Crystal record: CaMnS2O8 (C2/m)

This crystal was derived from BaCoS2O8 (C2/m; itself a constructed crystal) by replacing Ba by Ca, then replacing Co by Mn.

How was it computed?
HSE06: hybrid DFT (our DFT code), gave the structure
r2SCAN: meta-GGA DFT (our DFT code), relaxed for itself
AM05+U+SOC: plane-wave DFT (VASP; U = 4.5 eV on Mn d, U = 4 eV on Fe d, U = 4 eV on Co d), at the HSE06 geometry

Computing times, on virtual CPUs of a shared AMD EPYC server
Method | k-points | One run
HSE06 (our DFT code) | 5×5×3 | 88 s on 2 CPUs
r2SCAN (our DFT code) | 5×5×3 | 59 s on 1 CPU
AM05+U+SOC (VASP) | 5×5×3 | not given
LAK (VASP) | 5×5×3 | not given
B3LYP (our DFT code) | 3×3×2 | 79 s on 1 CPU
PBEsol+DMFT (w2dynamics) | 8×8×6 | not given
One run is the wall time to compute the 12-atom cell from scratch, at fixed geometry with those k-points, plus any analysis of its bands, orbitals and charges, which differs between methods. Semilocal runs correct the energies, forces and stresses of B3LYP (our DFT code) for a coarse k-mesh, and a single run's time leaves them out. DMFT's k-points and times are for primitive cells, which can have fewer atoms, and one run covers its bands and all the iterations of its loop.

The formation energy's elemental references include antiferromagnetic fcc Mn and the S8 molecule. Bulk CaMnS2O8 was computed with parallel spins. At its relaxed geometry under PBEsol, the lower of two antiparallel starts ends within 15 meV per magnetic atom, so the true order is left open.

Where are the atoms?
Monoclinic, C2/m (No. 12), with a = 8.234 Å, b = 5.302 Å, c = 7.247 Å, β = 91.6°
O 4i (0.247, 0, 0.577), 4i (0.729, 0, 0.088), 8j (0.039, 0.271, 0.267)
S 4i (0.644, 0, 0.262)
Mn 2c (0, 0, 1/2)
Ca 2a (0, 0, 0)

What does the calculation predict?
Property | HSE06 | r2SCAN | AM05+U+SOC
Band gap (eV) | 5.95 | 3.60 | 4.96
Formation energy (eV/atom) | −1.999 | −2.052 | n/a
Spin moment per atom (μB) | 0.42 | 0.42 | 0.42
Volume per atom (Å³) | 13.18 | 12.89 | n/a

TASK in the program GPAW has no result, as it didn't converge within the allowed steps. Dynamical mean-field theory (PBEsol+DMFT in w2dynamics; U = 6.8 eV and J = 0.76 eV on Mn d; a static U of 8 eV on O p and 3 eV on S p) describes the paramagnet at 600 K. Such results depend on U and J, and a gap is typically 0.6 eV off. The paramagnet is an insulator, whose states are 72% Mn d just below the gap and 78% just above. It has a gap of about 6.2 eV and unscreened d moments of up to 4.9 μB.

What is known of its stability?
At 0 K, HSE06 finds no imaginary vibration at the zone centre, though PBEsol in our DFT code finds it unstable, with imaginary vibration at the zone centre (down to 25i cm⁻¹).